Relaxed structures from a DFT study of Ba on Mo's site in free-standing monolayer 2H-MoS2

They can include metastable forms and reference structures, such as a clean host or a free molecule. Learned potentials proposed many of the starting structures, and made any amorphous part.

A slab (BaMo35S72, charge +2), relaxed in r2SCAN+rVV10:
108
Lattice="19.0338 0 0 -9.5169 16.4837 0 0 0 19" pbc="T T F"
Ba 9.515 16.481 6.779
S 0 2.042 8.928
S -7.737 15.456 8.909
S 3.171 1.832 9.033
S 9.511 12.824 9.05
S 7.773 15.476 8.972
S 6.362 1.838 9.074
S 9.519 1.835 9.096
S 12.677 1.836 9.084
S 15.865 1.824 9.057
S 4.772 4.59 9.075
S 7.937 4.582 9.092
S 11.098 4.581 9.095
S 14.262 4.585 9.082
S -1.609 4.655 9.065
S 1.607 4.661 9.059
S -3.178 7.346 9.092
S 3.178 7.349 9.091
S 6.348 7.325 9.096
S 9.516 7.319 9.094
S 12.686 7.322 9.096
S 0 7.361 9.085
S -4.742 10.056 9.09
S -1.58 10.075 9.102
S 1.582 10.077 9.103
S 4.744 10.059 9.095
S 7.928 10.058 9.082
S 11.103 10.057 9.079
S -6.287 12.759 9.058
S -3.14 12.801 9.082
S 0.002 12.814 9.103
S 3.145 12.804 9.091
S 6.289 12.766 9.074
S -4.673 15.545 9.054
S 4.686 15.548 9.076
S -1.562 15.561 9.09
S 1.567 15.562 9.095
Mo 6.37 0.006 10.633
Mo 12.663 0.005 10.644
Mo 4.751 2.742 10.612
Mo 14.283 2.742 10.626
Mo -1.563 2.795 10.58
Mo 1.563 2.795 10.565
Mo 7.931 2.751 10.647
Mo 0 5.527 10.623
Mo 3.19 5.513 10.635
Mo 6.348 5.492 10.647
Mo 15.843 5.513 10.639
Mo 11.099 8.239 10.649
Mo 6.337 10.963 10.643
Mo 9.517 10.997 10.621
Mo 12.697 10.963 10.635
Mo -7.878 13.731 10.568
Mo -4.73 13.719 10.618
Mo 4.73 13.719 10.635
Mo 7.878 13.732 10.592
Mo -6.314 16.439 10.557
Mo 6.315 16.439 10.597
Mo 9.517 0.003 10.656
Mo 11.103 2.751 10.651
Mo 9.517 5.494 10.654
Mo 12.685 5.492 10.651
Mo -1.587 8.247 10.657
Mo 1.587 8.247 10.657
Mo 4.761 8.239 10.656
Mo 7.934 8.239 10.65
Mo 14.272 8.24 10.655
Mo -3.167 10.985 10.655
Mo 0 10.989 10.665
Mo 3.167 10.985 10.66
Mo -1.581 13.733 10.655
Mo 1.58 13.733 10.66
S 0 1.85 12.044
S -7.926 15.564 12.023
S 3.125 1.802 12.122
S 15.906 1.81 12.146
S 9.522 12.871 12.139
S 7.89 15.544 12.089
S 6.328 1.836 12.19
S 9.515 1.839 12.211
S 12.701 1.838 12.2
S -1.591 4.595 12.168
S 1.592 4.589 12.163
S 4.756 4.56 12.191
S 7.929 4.577 12.21
S 11.103 4.579 12.212
S 14.277 4.566 12.198
S -3.177 7.328 12.213
S 0 7.328 12.21
S 3.177 7.325 12.211
S 6.351 7.32 12.21
S 9.517 7.326 12.212
S 12.682 7.322 12.211
S -4.76 10.069 12.211
S -1.588 10.072 12.22
S 1.586 10.071 12.221
S 4.759 10.066 12.215
S 7.944 10.081 12.198
S 11.093 10.082 12.195
S -6.335 12.81 12.161
S -3.172 12.82 12.208
S -0.002 12.821 12.221
S 3.167 12.817 12.216
S 6.332 12.802 12.178
S -4.749 15.567 12.158
S -1.586 15.571 12.21
S 1.579 15.571 12.216
S 4.735 15.564 12.18

A slab (BaMo35S72, charge +2, net moment 2 μB), relaxed in r2SCAN+rVV10:
108
Lattice="19.0338 0 0 -9.5169 16.4837 0 0 0 19" pbc="T T F"
Ba 9.443 16.438 6.765
S 7.652 15.406 8.825
S 15.889 1.827 9.044
S 6.255 12.731 9.032
S 9.528 12.846 9.046
S 4.637 15.534 9.032
S 0.035 1.833 9.137
S 6.374 1.844 9.111
S 9.522 1.839 9.106
S 12.68 1.841 9.077
S 3.216 1.856 9.105
S -1.575 4.611 9.096
S 1.609 4.606 9.105
S 4.785 4.597 9.11
S 7.948 4.588 9.11
S 11.11 4.587 9.103
S 14.279 4.586 9.091
S -3.173 7.329 9.115
S -0.002 7.334 9.113
S 3.173 7.329 9.109
S 6.354 7.326 9.105
S 9.529 7.327 9.103
S 12.695 7.329 9.108
S 4.73 10.041 9.089
S -4.756 10.071 9.115
S -1.595 10.068 9.119
S 1.565 10.059 9.109
S 7.935 10.06 9.076
S 11.112 10.072 9.092
S -6.311 12.814 9.097
S -3.166 12.815 9.114
S -0.023 12.809 9.11
S 3.114 12.787 9.073
S -7.913 15.597 9.141
S -4.724 15.574 9.106
S -1.583 15.567 9.11
S 1.545 15.559 9.089
Mo 7.84 13.712 10.531
Mo 6.28 16.417 10.53
Mo 12.654 0 10.627
Mo 14.294 2.734 10.62
Mo -1.539 2.762 10.618
Mo 6.328 10.957 10.627
Mo 9.514 11.011 10.62
Mo 4.709 13.707 10.598
Mo -7.893 13.768 10.621
Mo 3.23 0.031 10.667
Mo 6.369 0.01 10.668
Mo 9.514 0.003 10.663
Mo 1.641 2.781 10.665
Mo 4.79 2.766 10.666
Mo 7.951 2.759 10.668
Mo 11.115 2.752 10.654
Mo 0.01 5.501 10.663
Mo 3.194 5.51 10.667
Mo 6.365 5.505 10.668
Mo 9.531 5.502 10.665
Mo 12.698 5.493 10.66
Mo 15.861 5.487 10.66
Mo -1.589 8.238 10.676
Mo 1.585 8.237 10.672
Mo 4.76 8.237 10.663
Mo 7.941 8.249 10.653
Mo 11.107 8.249 10.66
Mo 14.273 8.24 10.672
Mo -3.176 10.988 10.676
Mo -0.01 10.983 10.673
Mo 3.155 10.976 10.653
Mo 12.683 10.992 10.66
Mo -4.748 13.741 10.664
Mo -1.59 13.737 10.673
Mo 1.567 13.728 10.654
S 7.919 15.559 11.941
S 15.908 1.763 12.129
S 6.317 12.807 12.143
S 9.482 12.894 12.13
S 4.736 15.55 12.142
S 0.053 1.83 12.152
S 6.371 1.844 12.227
S 9.537 1.839 12.221
S 12.714 1.828 12.193
S 3.208 1.852 12.227
S 14.285 4.548 12.205
S -1.574 4.562 12.207
S 1.607 4.602 12.226
S 4.783 4.596 12.227
S 7.951 4.59 12.228
S 11.117 4.578 12.219
S -3.177 7.314 12.227
S 0 7.323 12.232
S 3.181 7.332 12.23
S 6.361 7.339 12.221
S 9.524 7.337 12.219
S 12.686 7.324 12.224
S -4.77 10.075 12.227
S -1.593 10.069 12.235
S 1.582 10.069 12.227
S 4.754 10.07 12.21
S 7.94 10.095 12.193
S 11.081 10.096 12.206
S -6.352 12.838 12.209
S -3.175 12.822 12.232
S -0.005 12.819 12.227
S 3.161 12.814 12.2
S -7.903 15.613 12.156
S -4.728 15.574 12.227
S -1.576 15.572 12.23
S 1.583 15.565 12.21

A slab (BaMo35S72, charge +2, net moment 4 μB), relaxed in r2SCAN+rVV10:
108
Lattice="19.0338 0 0 -9.5169 16.4837 0 0 0 19" pbc="T T F"
Ba 19.007 0.014 6.772
S 3.196 1.845 9.067
S 6.366 1.838 9.097
S 9.522 1.833 9.107
S 12.685 1.834 9.098
S 15.883 1.816 9.086
S 0.017 1.922 9.09
S -1.591 4.639 9.079
S 1.606 4.646 9.073
S 4.776 4.597 9.096
S 7.941 4.58 9.108
S 11.104 4.576 9.109
S 14.269 4.578 9.097
S -3.178 7.339 9.106
S 3.178 7.345 9.104
S 6.348 7.322 9.108
S 9.519 7.314 9.108
S 12.689 7.318 9.107
S -0.001 7.356 9.101
S 7.922 10.047 9.097
S 11.107 10.049 9.097
S -4.755 10.064 9.105
S -1.588 10.078 9.111
S 1.579 10.077 9.111
S 4.744 10.058 9.105
S -6.321 12.794 9.079
S -3.162 12.813 9.103
S -0.006 12.818 9.111
S 3.146 12.804 9.102
S 6.297 12.768 9.075
S 9.515 12.791 9.068
S 4.704 15.54 9.081
S 7.867 15.51 9.103
S -7.918 15.559 9.109
S -4.725 15.559 9.079
S -1.578 15.567 9.105
S 1.571 15.564 9.107
Mo 3.213 0.006 10.617
Mo 14.287 2.739 10.644
Mo -1.565 2.814 10.624
Mo 1.622 2.815 10.613
Mo 4.77 2.756 10.64
Mo 0.004 5.521 10.646
Mo 9.514 10.972 10.64
Mo -4.757 13.734 10.645
Mo 4.737 13.717 10.647
Mo 7.889 13.667 10.617
Mo 11.117 13.695 10.618
Mo 6.295 16.43 10.626
Mo 6.353 0.004 10.652
Mo 9.515 0.003 10.667
Mo 12.677 0.002 10.655
Mo 7.94 2.749 10.663
Mo 11.108 2.745 10.664
Mo 3.187 5.515 10.654
Mo 6.353 5.495 10.664
Mo 9.522 5.49 10.668
Mo 12.692 5.489 10.664
Mo 15.852 5.502 10.654
Mo -1.59 8.249 10.666
Mo 1.587 8.249 10.667
Mo 4.76 8.239 10.668
Mo 7.933 8.231 10.664
Mo 11.104 8.23 10.663
Mo 14.27 8.24 10.666
Mo -3.176 10.988 10.666
Mo -0.005 10.991 10.671
Mo 3.166 10.982 10.667
Mo 6.333 10.964 10.655
Mo 12.689 10.978 10.652
Mo -1.588 13.738 10.666
Mo 1.577 13.733 10.667
S 0.013 1.837 12.071
S 7.925 15.545 12.083
S -7.973 15.59 12.084
S 3.167 1.83 12.176
S 6.344 1.836 12.211
S 9.521 1.834 12.225
S 12.705 1.833 12.214
S 15.906 1.804 12.174
S -1.581 4.606 12.204
S 1.594 4.604 12.206
S 4.764 4.577 12.212
S 7.935 4.576 12.225
S 11.109 4.574 12.225
S 14.281 4.563 12.213
S -3.177 7.327 12.221
S -0.001 7.335 12.221
S 3.176 7.331 12.225
S 6.349 7.321 12.225
S 9.52 7.32 12.225
S 12.688 7.318 12.224
S -4.766 10.072 12.221
S -1.593 10.076 12.228
S 1.582 10.074 12.228
S 4.754 10.065 12.226
S 7.934 10.066 12.213
S 11.098 10.069 12.211
S -6.347 12.822 12.201
S -3.18 12.824 12.217
S -0.007 12.823 12.228
S 3.163 12.814 12.222
S 6.325 12.798 12.209
S 9.515 12.822 12.177
S 4.736 15.547 12.206
S -4.763 15.567 12.201
S -1.59 15.572 12.221
S 1.581 15.569 12.222

A slab (BaMo35S72, net moment 2 μB), relaxed in r2SCAN+rVV10:
108
Lattice="19.0338 0 0 -9.5169 16.4837 0 0 0 19" pbc="T T F"
S 0 2.656 7.638
S -7.215 15.155 7.637
S 7.218 15.157 7.637
S 3.201 1.847 7.961
S 15.836 1.848 7.962
S 9.519 12.788 7.961
S 6.403 1.833 8.128
S 12.633 1.834 8.127
S 4.79 4.627 8.127
S 14.246 4.627 8.128
S -1.658 4.861 8.057
S 1.659 4.86 8.056
S 7.905 10.022 8.127
S 11.131 10.022 8.128
S -6.135 12.617 8.057
S 6.137 12.617 8.056
S -4.477 15.489 8.057
S 4.478 15.49 8.056
S 9.518 1.824 8.188
S 7.944 4.586 8.175
S 11.092 4.586 8.176
S 6.339 7.329 8.188
S 9.518 7.312 8.175
S 12.696 7.329 8.188
S -3.181 7.403 8.193
S 0.001 7.45 8.182
S 3.183 7.403 8.192
S -4.695 10.026 8.193
S 4.697 10.026 8.192
S -1.564 10.086 8.232
S 1.565 10.086 8.232
S -3.064 12.759 8.182
S 0.001 12.796 8.232
S 3.065 12.758 8.181
S -1.514 15.538 8.193
S 1.515 15.538 8.192
Ba 0.002 0 8.281
Mo -1.597 2.949 9.446
Mo 1.6 2.948 9.445
Mo -7.762 13.625 9.445
Mo 7.764 13.625 9.444
Mo -6.163 16.394 9.446
Mo 6.165 16.393 9.445
Mo 4.758 2.746 9.611
Mo 14.278 2.746 9.611
Mo 9.518 10.991 9.611
Mo 12.616 -0.002 9.703
Mo 7.935 2.754 9.726
Mo 11.101 2.754 9.726
Mo 6.353 5.494 9.726
Mo 9.518 5.494 9.738
Mo 12.683 5.494 9.726
Mo -3.207 5.559 9.704
Mo 0.001 5.597 9.664
Mo 3.208 5.559 9.703
Mo 7.935 8.236 9.726
Mo 11.1 8.236 9.726
Mo -6.305 10.926 9.704
Mo 6.307 10.926 9.703
Mo -4.669 13.685 9.665
Mo 4.67 13.685 9.664
Mo -3.098 16.482 9.704
Mo 9.518 0.002 9.767
Mo -4.76 8.241 9.767
Mo 4.761 8.241 9.767
Mo -1.588 8.269 9.781
Mo 1.59 8.269 9.781
Mo -3.149 10.973 9.781
Mo 0.001 10.989 9.81
Mo 3.151 10.973 9.781
Mo -1.56 13.725 9.781
Mo 1.562 13.725 9.781
S 0.001 1.883 10.772
S -7.886 15.542 10.772
S 7.887 15.542 10.771
S 3.075 1.774 11.004
S 15.962 1.774 11.003
S 9.518 12.935 11.003
S 6.297 1.849 11.236
S 12.738 1.849 11.236
S 4.75 4.529 11.236
S 14.285 4.528 11.236
S -1.588 4.588 11.174
S 1.59 4.588 11.173
S 7.97 10.106 11.236
S 11.065 10.106 11.236
S -6.337 12.814 11.173
S 6.339 12.814 11.172
S -4.748 15.565 11.174
S 4.75 15.565 11.173
S 9.518 1.855 11.302
S 7.928 4.577 11.291
S 11.107 4.577 11.291
S -3.184 7.321 11.323
S 0.001 7.326 11.316
S 3.186 7.321 11.323
S 6.366 7.314 11.301
S 9.518 7.33 11.291
S 12.67 7.314 11.302
S -4.768 10.065 11.324
S 4.769 10.065 11.323
S -3.171 12.82 11.316
S 3.173 12.82 11.315
S -1.583 15.581 11.323
S 1.585 15.581 11.323
S -1.589 10.071 11.363
S 1.59 10.071 11.363
S 0.001 12.824 11.363

A slab (BaMo35S72), relaxed in r2SCAN+rVV10:
108
Lattice="19.0338 0 0 -9.5169 16.4837 0 0 0 19" pbc="T T F"
S -0.049 2.715 7.628
S -7.19 15.084 7.627
S 7.298 15.202 7.619
S 15.792 1.894 7.939
S 9.536 12.728 7.939
S 3.115 1.798 7.988
S 6.173 12.642 8.035
S 4.518 15.508 8.035
S 6.377 1.828 8.124
S 12.62 1.841 8.119
S 4.772 4.608 8.124
S -1.683 4.896 8.076
S 1.64 4.867 8.062
S 7.905 10.008 8.12
S -6.118 12.578 8.076
S -4.482 15.47 8.061
Ba 0.098 0.056 8.21
S 9.509 1.825 8.183
S 7.936 4.581 8.173
S 11.088 4.591 8.185
S 14.236 4.644 8.151
S 6.335 7.322 8.183
S 9.52 7.307 8.185
S 12.697 7.33 8.217
S -3.188 7.412 8.223
S 3.178 7.404 8.191
S -0.008 7.46 8.196
S -4.692 10.016 8.223
S 4.705 10.034 8.178
S 11.141 10.006 8.151
S 1.567 10.091 8.231
S -3.06 12.747 8.196
S 0.006 12.795 8.231
S 3.083 12.768 8.165
S -1.515 15.533 8.191
S 1.526 15.54 8.178
S -1.565 10.085 8.25
Mo -1.643 2.95 9.413
Mo -7.784 13.586 9.413
Mo 7.818 13.647 9.417
Mo 6.211 16.43 9.417
Mo 1.555 2.98 9.482
Mo -6.158 16.339 9.482
Mo 4.73 2.73 9.611
Mo 14.26 2.748 9.613
Mo 9.51 10.975 9.613
Mo 4.696 13.7 9.638
Mo 12.63 0.003 9.685
Mo 7.92 2.747 9.72
Mo 11.091 2.753 9.725
Mo 6.339 5.485 9.72
Mo 9.507 5.488 9.744
Mo 12.673 5.494 9.748
Mo -3.215 5.571 9.733
Mo -0.005 5.609 9.679
Mo 3.202 5.556 9.702
Mo 7.93 8.228 9.725
Mo 11.095 8.227 9.748
Mo -6.299 10.914 9.733
Mo 6.318 10.936 9.685
Mo -4.662 13.674 9.679
Mo -3.104 16.478 9.702
Mo 9.522 0 9.757
Mo 4.762 8.246 9.757
Mo 14.273 8.24 9.804
Mo -1.588 8.275 9.805
Mo 1.591 8.277 9.784
Mo -3.145 10.97 9.805
Mo 0.009 10.994 9.815
Mo 3.163 10.984 9.768
Mo -1.553 13.723 9.784
Mo 1.577 13.73 9.768
S 7.964 15.587 10.696
S 0.004 1.897 10.767
S -7.872 15.539 10.767
S 3.043 1.757 11.012
S 15.953 1.789 10.996
S 9.526 12.921 10.996
S 6.371 12.837 11.14
S 4.785 15.582 11.14
S 6.28 1.845 11.231
S 12.726 1.838 11.233
S 4.738 4.515 11.231
S -1.59 4.57 11.175
S 1.586 4.618 11.195
S 7.955 10.101 11.233
S -6.354 12.821 11.175
S -4.725 15.548 11.195
S 9.507 1.848 11.295
S 14.274 4.522 11.255
S 7.911 4.567 11.288
S 11.091 4.567 11.301
S 0.008 7.336 11.331
S 3.192 7.328 11.318
S 6.354 7.308 11.295
S 9.501 7.321 11.301
S 12.66 7.309 11.331
S 4.781 10.078 11.308
S 11.054 10.1 11.255
S -3.159 12.821 11.331
S 3.2 12.836 11.296
S -1.575 15.583 11.318
S 1.602 15.584 11.308
S -3.18 7.325 11.357
S -4.763 10.066 11.357
S -1.574 10.08 11.381
S 1.608 10.084 11.361
S 0.02 12.834 11.361

A slab (BaMo35S72, net moment 2 μB), relaxed in r2SCAN+rVV10:
108
Lattice="19.0338 0 0 -9.5169 16.4837 0 0 0 19" pbc="T T F"
S -0.005 2.654 7.636
S -7.22 15.151 7.636
S 7.209 15.151 7.636
S 3.196 1.844 7.961
S 15.828 1.844 7.961
S 9.512 12.784 7.961
S 6.397 1.83 8.129
S 12.626 1.83 8.129
S 4.784 4.624 8.128
S 14.239 4.624 8.129
S -1.664 4.858 8.057
S 1.654 4.858 8.057
S 7.899 10.019 8.128
S 11.125 10.019 8.128
S -6.141 12.613 8.057
S 6.131 12.612 8.057
S -4.482 15.486 8.057
S 4.472 15.486 8.057
S 9.512 1.821 8.189
S 7.938 4.582 8.176
S 11.086 4.582 8.176
S 6.333 7.326 8.189
S 9.512 7.308 8.176
S 12.69 7.326 8.189
S -3.187 7.4 8.193
S -0.005 7.446 8.183
S 3.177 7.4 8.193
S -4.701 10.023 8.193
S 4.691 10.023 8.193
S -1.57 10.082 8.233
S 1.559 10.082 8.233
S -3.07 12.755 8.183
S -0.005 12.792 8.233
S 3.06 12.755 8.182
S -1.52 15.534 8.193
S 1.509 15.534 8.193
Ba 9.512 16.479 8.272
Mo -1.604 2.945 9.445
Mo 1.595 2.944 9.445
Mo -7.769 13.621 9.445
Mo 7.758 13.621 9.445
Mo -6.169 16.391 9.445
Mo 6.159 16.391 9.445
Mo 4.752 2.743 9.612
Mo 14.272 2.743 9.612
Mo 9.512 10.987 9.612
Mo 7.929 2.75 9.727
Mo 11.095 2.75 9.727
Mo 6.347 5.49 9.727
Mo 9.512 5.491 9.739
Mo 12.677 5.49 9.727
Mo -0.005 5.593 9.665
Mo 3.203 5.555 9.704
Mo 15.821 5.555 9.704
Mo 7.93 8.232 9.727
Mo 11.094 8.232 9.727
Mo 6.301 10.922 9.704
Mo 12.722 10.923 9.704
Mo -4.675 13.682 9.665
Mo 4.664 13.681 9.665
Mo -3.104 16.478 9.704
Mo 3.093 16.479 9.704
Mo 4.755 8.237 9.768
Mo 14.268 8.237 9.768
Mo -1.594 8.266 9.782
Mo 1.584 8.266 9.782
Mo -3.155 10.969 9.782
Mo -0.005 10.985 9.811
Mo 3.145 10.969 9.782
Mo -1.566 13.721 9.782
Mo 1.556 13.721 9.782
Mo -0.005 16.482 9.768
S -0.005 1.877 10.768
S -7.893 15.54 10.768
S 7.883 15.54 10.768
S 3.069 1.771 11.004
S 15.956 1.771 11.004
S 9.512 12.931 11.004
S 6.291 1.845 11.237
S 12.732 1.845 11.237
S 4.744 4.525 11.237
S 14.279 4.525 11.237
S -1.594 4.584 11.173
S 1.584 4.583 11.173
S 7.965 10.103 11.237
S 11.059 10.103 11.237
S -6.344 12.811 11.173
S 6.333 12.81 11.173
S -4.755 15.562 11.173
S 4.744 15.562 11.173
S 9.512 1.851 11.303
S 7.922 4.573 11.292
S 11.101 4.573 11.292
S -3.19 7.318 11.324
S -0.005 7.322 11.316
S 3.179 7.318 11.324
S 6.36 7.311 11.302
S 9.512 7.327 11.292
S 12.664 7.311 11.303
S -4.774 10.061 11.324
S 4.763 10.061 11.324
S -3.178 12.817 11.316
S 3.167 12.817 11.316
S -1.589 15.577 11.324
S 1.579 15.577 11.324
S -1.595 10.068 11.364
S 1.584 10.068 11.364
S -0.005 12.821 11.364

A slab (BaMo35S72, charge +1, net moment 1 μB), relaxed in r2SCAN+rVV10:
108
Lattice="19.0338 0 0 -9.5169 16.4837 0 0 0 19" pbc="T T F"
S 0.011 2.666 7.621
S 7.143 15.116 7.619
S -7.193 15.155 7.621
S 3.237 1.866 7.941
S 15.839 1.825 7.958
S 9.503 12.813 7.962
S 6.412 1.835 8.143
S 12.629 1.833 8.144
S 4.796 4.634 8.141
S 14.239 4.62 8.131
S -1.658 4.844 8.055
S 1.664 4.855 8.056
S 7.904 10.022 8.143
S 11.121 10.022 8.132
S -6.148 12.625 8.057
S 6.117 12.597 8.068
S -4.475 15.495 8.059
S 4.448 15.482 8.069
Ba 9.481 16.456 8.068
S 9.516 1.823 8.207
S 7.944 4.585 8.193
S 11.086 4.582 8.189
S 6.337 7.329 8.206
S 9.512 7.309 8.189
S 12.689 7.326 8.194
S -3.186 7.393 8.199
S -0.002 7.443 8.191
S 3.181 7.397 8.209
S -4.706 10.027 8.2
S 4.692 10.019 8.213
S -1.57 10.082 8.243
S 1.559 10.079 8.249
S -3.07 12.759 8.192
S 3.051 12.751 8.201
S -1.519 15.539 8.212
S 1.505 15.537 8.215
S -0.007 12.794 8.25
Mo 1.617 2.925 9.421
Mo 7.741 13.617 9.447
Mo -6.171 16.421 9.421
Mo 6.146 16.383 9.441
Mo -1.586 2.936 9.452
Mo -7.762 13.641 9.456
Mo 14.281 2.745 9.619
Mo 4.764 2.751 9.62
Mo 9.517 10.997 9.62
Mo 6.411 0.001 9.719
Mo 12.611 -0.001 9.723
Mo 7.936 2.754 9.746
Mo 11.099 2.752 9.744
Mo 3.206 5.549 9.716
Mo 6.354 5.495 9.745
Mo 12.68 5.491 9.735
Mo 15.823 5.541 9.707
Mo -0.003 5.58 9.665
Mo 7.933 8.236 9.743
Mo 11.095 8.236 9.735
Mo 6.305 10.922 9.722
Mo 12.711 10.932 9.708
Mo -4.683 13.69 9.668
Mo 4.66 13.679 9.679
Mo 9.511 0.003 9.79
Mo 9.516 5.494 9.754
Mo 4.758 8.234 9.787
Mo 14.266 8.236 9.771
Mo -1.594 8.26 9.789
Mo 1.584 8.259 9.795
Mo -3.159 10.971 9.79
Mo -0.008 10.984 9.826
Mo 3.144 10.966 9.801
Mo -1.571 13.725 9.797
Mo 1.553 13.722 9.802
S -0.007 1.812 10.706
S 7.884 15.54 10.749
S -7.944 15.568 10.712
S 3.077 1.775 11
S 15.965 1.756 11.005
S 9.504 12.949 11.007
S 14.284 4.524 11.246
S -1.587 4.572 11.176
S 1.581 4.554 11.167
S 11.059 10.109 11.246
S -6.347 12.82 11.179
S 6.331 12.813 11.187
S -4.781 15.575 11.17
S 4.748 15.56 11.185
S 6.296 1.849 11.254
S 9.517 1.856 11.324
S 12.743 1.853 11.252
S 4.749 4.528 11.253
S 7.929 4.578 11.311
S 11.108 4.578 11.307
S -3.191 7.309 11.326
S -0.007 7.309 11.322
S 3.178 7.309 11.34
S 6.365 7.314 11.322
S 9.518 7.331 11.306
S 12.667 7.313 11.31
S -4.781 10.064 11.327
S 4.765 10.059 11.343
S 7.976 10.109 11.251
S -3.188 12.821 11.324
S 3.165 12.815 11.335
S -1.596 15.58 11.342
S 1.579 15.58 11.345
S -1.601 10.063 11.373
S 1.581 10.062 11.379
S -0.011 12.819 11.381

A slab (BaMo35S72, charge +1, net moment 3 μB), relaxed in r2SCAN+rVV10:
108
Lattice="19.0338 0 0 -9.5169 16.4837 0 0 0 19" pbc="T T F"
S 0.01 2.671 7.627
S -7.191 15.142 7.626
S 7.208 15.141 7.627
S 3.214 1.847 7.96
S 15.838 1.846 7.959
S 9.525 12.778 7.96
S 6.412 1.829 8.139
S 12.639 1.828 8.138
S 4.798 4.625 8.139
S 14.254 4.625 8.138
S -1.648 4.856 8.061
S 1.667 4.856 8.062
S 7.911 10.017 8.139
S 11.14 10.017 8.138
S -6.128 12.614 8.061
S 6.146 12.613 8.063
S -4.47 15.485 8.061
S 4.488 15.484 8.062
S 9.526 1.819 8.203
S 7.952 4.582 8.19
S 11.1 4.581 8.189
S 6.347 7.326 8.204
S 9.525 7.308 8.19
S 12.705 7.326 8.202
S -3.171 7.399 8.205
S 0.01 7.444 8.195
S 3.19 7.399 8.206
S -4.686 10.023 8.205
S 4.705 10.023 8.207
S -1.554 10.082 8.245
S 1.574 10.082 8.246
S -3.057 12.755 8.195
S 0.01 12.79 8.245
S 3.075 12.754 8.196
S -1.506 15.532 8.205
S 1.524 15.532 8.206
Ba -9.509 16.48 8.197
Mo -1.592 2.939 9.441
Mo 1.609 2.939 9.442
Mo -7.759 13.622 9.441
Mo 7.777 13.622 9.442
Mo -6.159 16.394 9.441
Mo 6.176 16.394 9.441
Mo 4.764 2.741 9.617
Mo 14.288 2.741 9.616
Mo 9.526 10.989 9.616
Mo 7.942 2.748 9.737
Mo 11.11 2.748 9.737
Mo 6.359 5.489 9.738
Mo 12.693 5.489 9.736
Mo -3.198 5.553 9.711
Mo 0.01 5.587 9.671
Mo 3.216 5.553 9.713
Mo 7.944 8.234 9.738
Mo 11.108 8.233 9.737
Mo -6.298 10.924 9.711
Mo 6.316 10.923 9.713
Mo -4.665 13.684 9.671
Mo 4.684 13.683 9.672
Mo -3.092 16.478 9.711
Mo 3.11 16.478 9.712
Mo 9.526 5.49 9.751
Mo -4.751 8.236 9.778
Mo 4.769 8.236 9.78
Mo -1.58 8.264 9.792
Mo 1.598 8.264 9.793
Mo -3.141 10.969 9.792
Mo 0.009 10.985 9.823
Mo 3.16 10.969 9.794
Mo -1.553 13.721 9.792
Mo 1.571 13.721 9.793
Mo 0.009 16.481 9.778
S 0.009 1.857 10.741
S -7.897 15.549 10.74
S 7.914 15.549 10.741
S 3.079 1.768 11.003
S 15.972 1.769 11.003
S 9.526 12.934 11.003
S 6.302 1.843 11.243
S 12.75 1.843 11.243
S 4.755 4.521 11.244
S 14.297 4.521 11.242
S -1.578 4.574 11.176
S 1.596 4.574 11.176
S 7.98 10.106 11.244
S 11.073 10.106 11.242
S -6.336 12.815 11.175
S 6.354 12.815 11.177
S -4.749 15.565 11.175
S 4.767 15.565 11.176
S 9.526 1.849 11.31
S 7.935 4.571 11.299
S 11.118 4.571 11.299
S -3.175 7.314 11.332
S 0.009 7.317 11.321
S 3.193 7.315 11.334
S 6.373 7.31 11.311
S 9.527 7.328 11.299
S 12.68 7.311 11.309
S -4.761 10.062 11.332
S 4.779 10.062 11.334
S -3.167 12.818 11.32
S 3.185 12.819 11.322
S -1.577 15.577 11.332
S 1.596 15.577 11.332
S -1.582 10.066 11.373
S 1.599 10.066 11.374
S 0.009 12.821 11.373
